Relaxed structures: GaAs0.5Sb0.5/Al0.3125Ga0.6875As0.75Sb0.25 on Al0.3125Ga0.6875As0.75Sb0.25(001)

Each layer is strained to the substrate's lattice, and an alloy is one quasirandom cell.

Bulk GaAs0.5Sb0.5, strained in its (001) plane (8 As, 16 Ga and 8 Sb atoms), relaxed in r2SCAN+rVV10:
32
Lattice="8.1642 0 0 0 8.1642 0 0 0 11.9351" pbc="T T T"
Ga 8.061 3.976 0.745
Ga 8.157 0.09 0.849
Ga 4.203 4.085 0.853
Ga 4.08 0.007 0.956
As 2.004 0.039 2.294
As 6.152 0.026 2.291
As 6.168 4.049 2.293
Sb 2.016 4.06 2.281
Ga 6.216 6.125 3.636
Ga 6.133 2.032 3.729
Ga 1.931 6.233 3.729
Ga 2.04 1.947 3.824
As 4.116 1.996 5.166
As 8.138 2.012 5.169
Sb 4.103 6.149 5.179
As 8.125 6.16 5.165
Ga 8.158 4.084 6.503
Ga 8.074 0.007 6.61
Ga 4.08 3.961 6.606
Ga 4.189 0.104 6.715
As 6.165 0.047 8.146
Sb 2.016 0.035 8.166
Sb 2.004 4.04 8.155
Sb 6.153 4.054 8.152
Ga 6.127 6.24 9.579
Ga 6.223 1.941 9.697
Ga 2.048 6.117 9.697
Ga 1.924 2.038 9.815
Sb 4.11 2.012 11.243
As 8.118 1.999 11.249
Sb 8.13 6.148 11.229
Sb 4.125 6.161 11.239

Bulk Al0.3125Ga0.6875As0.75Sb0.25, strained in its (001) plane (5 Al, 12 As, 11 Ga and 4 Sb atoms), relaxed in r2SCAN+rVV10:
32
Lattice="8.1642 0 0 0 8.1642 0 0 0 11.5482" pbc="T T T"
Ga 0.084 4.089 0.647
Ga 4.002 4.074 0.626
Ga 4.079 0.017 0.742
Al 0.007 0.003 0.762
As 2.058 0.016 2.135
As 6.108 0.024 2.131
As 2.06 4.063 2.134
Sb 6.11 4.071 2.148
Al 2.14 6.141 3.49
Al 2.054 2.015 3.577
Ga 6.026 6.238 3.583
Al 6.115 1.921 3.671
As 0.021 1.955 5.012
As 4.064 1.995 5.03
Sb 0.013 6.166 5.024
As 4.058 6.177 5.029
Ga 4.082 4.086 6.347
Al 8.16 3.955 6.396
Ga 4.065 0.009 6.529
Ga 0.011 0.069 6.608
As 2.055 0.021 7.974
As 6.106 0.021 7.978
Sb 2.056 4.074 7.967
Sb 6.105 4.073 7.969
Ga 2.042 6.233 9.439
Ga 2.058 1.944 9.463
Ga 6.107 1.959 9.482
Ga 6.124 6.217 9.462
As 0.015 2 10.857
As 4.068 1.997 10.856
As 0.018 6.175 10.854
As 4.066 6.175 10.851

A superlattice of the two layers (9 Al, 32 As, 39 Ga and 16 Sb atoms), relaxed in r2SCAN:
96
Lattice="8.1642 0 0 0 8.1642 0 0 0 35.2305" pbc="T T T"
Ga 4.16 4.079 0.717
Ga 4.061 0.007 0.806
Ga 8.08 3.957 0.763
Ga 0.022 0.104 0.857
As 6.119 0.031 2.207
As 6.116 4.043 2.211
As 2.043 0.044 2.262
Sb 2.041 4.058 2.262
Ga 6.185 6.126 3.567
Ga 6.103 2.029 3.668
Ga 1.951 6.237 3.698
Ga 2.061 1.947 3.798
As 8.127 2.011 5.11
As 8.112 6.162 5.1
As 4.121 1.993 5.157
Sb 4.108 6.147 5.164
Ga 8.151 4.086 6.461
Ga 8.072 0.007 6.568
Ga 4.082 3.959 6.594
Ga 4.191 0.1 6.703
As 6.172 0.048 8.128
Sb 1.995 4.041 8.136
Sb 6.158 4.058 8.136
Sb 2.01 0.033 8.151
Ga 6.128 6.245 9.57
Ga 6.223 1.943 9.686
Ga 2.047 6.116 9.696
Ga 1.921 2.039 9.811
Sb 4.115 2.013 11.248
As 8.111 1.997 11.247
Sb 8.124 6.149 11.229
Sb 4.132 6.164 11.245
Ga 8.054 3.975 12.681
Ga 8.148 0.089 12.793
Ga 4.22 4.086 12.805
Ga 4.09 0.009 12.912
As 1.997 0.043 14.232
Sb 2.013 4.062 14.205
As 6.163 0.028 14.276
As 6.181 4.05 14.266
Ga 6.237 6.12 15.638
Ga 6.145 2.04 15.732
Ga 1.919 6.23 15.656
Ga 2.027 1.958 15.756
As 4.079 2.01 17.12
Sb 4.074 6.141 17.117
As 0.008 2.02 17.176
As 0.004 6.156 17.172
Ga 0.086 4.084 18.545
Al 8.157 0.01 18.619
Ga 4.104 0.099 18.642
Ga 3.988 3.971 18.567
As 2.052 0.034 20.014
As 6.124 0.048 20.046
As 2.044 4.043 20.063
Sb 6.115 4.056 20.067
Al 2.143 6.151 21.386
Al 2.036 2.003 21.508
Ga 6.021 6.242 21.487
Al 6.133 1.925 21.612
Sb 0.015 6.166 22.933
As 4.055 6.18 22.943
As 0.024 1.949 22.968
As 4.062 1.99 22.952
Al 8.161 3.961 24.331
Ga 4.08 4.086 24.276
Ga 4.066 0.006 24.463
Ga 0.013 0.054 24.551
As 2.057 0.018 25.92
As 6.106 0.016 25.924
Sb 2.056 4.076 25.908
Sb 6.104 4.074 25.912
Ga 2.059 1.945 27.414
Ga 6.107 1.956 27.434
Ga 2.044 6.232 27.391
Ga 6.123 6.218 27.419
As 0.018 1.994 28.82
As 4.067 1.988 28.818
As 0.022 6.178 28.817
As 4.064 6.177 28.812
Ga 4.007 4.073 30.132
Ga 0.084 4.088 30.162
Al 0.016 0.001 30.289
Ga 4.072 0.011 30.271
As 2.066 4.065 31.643
As 2.057 0.012 31.698
As 6.111 0.021 31.658
Sb 6.109 4.076 31.664
Al 2.143 6.111 33.041
Al 2.058 2.043 33.115
Ga 6.032 6.236 33.119
Al 6.108 1.928 33.188
As 0.008 2.001 34.532
As 4.073 2.015 34.572
Sb 0.01 6.14 34.58
As 4.072 6.151 34.577
